Relaxed crystal structures

Fe2NiPd (P4/mmm), relaxed in r2SCAN:
{"group": "P4/mmm", "cell": {"a": 2.624, "c": 7.236}, "sites": [["Fe", "2h", 0.5, 0.5, 0.2329], ["Ni", "1a", 0, 0, 0], ["Pd", "1b", 0, 0, 0.5]]}

Fe2NiPd (P4/mmm), relaxed in r2SCAN:
{"group": "P4/mmm", "cell": {"a": 3.669, "c": 3.703}, "sites": [["Fe", "2e", 0, 0.5, 0.5], ["Ni", "1a", 0, 0, 0], ["Pd", "1c", 0.5, 0.5, 0]]}

Fe8Co7Ni (Pm-3m), relaxed in r2SCAN:
{"group": "Pm-3m", "cell": {"a": 5.675}, "sites": [["Fe", "8g", 0.251, 0.251, 0.251], ["Co", "3c", 0, 0.5, 0.5], ["Co", "3d", 0.5, 0, 0], ["Co", "1b", 0.5, 0.5, 0.5], ["Ni", "1a", 0, 0, 0]]}

Fe8Co7Cu (Pm-3m), relaxed in r2SCAN:
{"group": "Pm-3m", "cell": {"a": 5.684}, "sites": [["Fe", "8g", 0.2512, 0.2512, 0.2512], ["Co", "3c", 0, 0.5, 0.5], ["Co", "3d", 0.5, 0, 0], ["Co", "1b", 0.5, 0.5, 0.5], ["Cu", "1a", 0, 0, 0]]}

Fe8Co7Pd (Pm-3m), relaxed in r2SCAN:
{"group": "Pm-3m", "cell": {"a": 5.731}, "sites": [["Fe", "8g", 0.2556, 0.2556, 0.2556], ["Co", "3c", 0, 0.5, 0.5], ["Co", "3d", 0.5, 0, 0], ["Co", "1b", 0.5, 0.5, 0.5], ["Pd", "1a", 0, 0, 0]]}

Fe8Co7Ni (P4/mmm), relaxed in r2SCAN:
{"group": "P4/mmm", "cell": {"a": 2.844, "c": 22.615}, "sites": [["Ni", "1a", 0, 0, 0], ["Co", "2g", 0, 0, 0.1239], ["Co", "2g", 0, 0, 0.2495], ["Co", "2g", 0, 0, 0.3747], ["Co", "1b", 0, 0, 0.5], ["Fe", "2h", 0.5, 0.5, 0.0626], ["Fe", "2h", 0.5, 0.5, 0.1871], ["Fe", "2h", 0.5, 0.5, 0.3121], ["Fe", "2h", 0.5, 0.5, 0.4374]]}

Fe8Co7Ni (R3m), relaxed in r2SCAN:
{"group": "R3m", "cell": {"a": 8.016, "c": 9.81}, "sites": [["Fe", "3a", 0, 0, 0], ["Ni", "3a", 0, 0, 0.2479], ["Co", "3a", 0, 0, 0.498], ["Fe", "3a", 0, 0, 0.7455], ["Co", "9b", 0.8332, 0.1668, 0.1631], ["Co", "9b", 0.1668, 0.8332, 0.3296], ["Fe", "9b", 0.8347, 0.1653, 0.413], ["Fe", "9b", 0.1669, 0.8331, 0.5795]]}
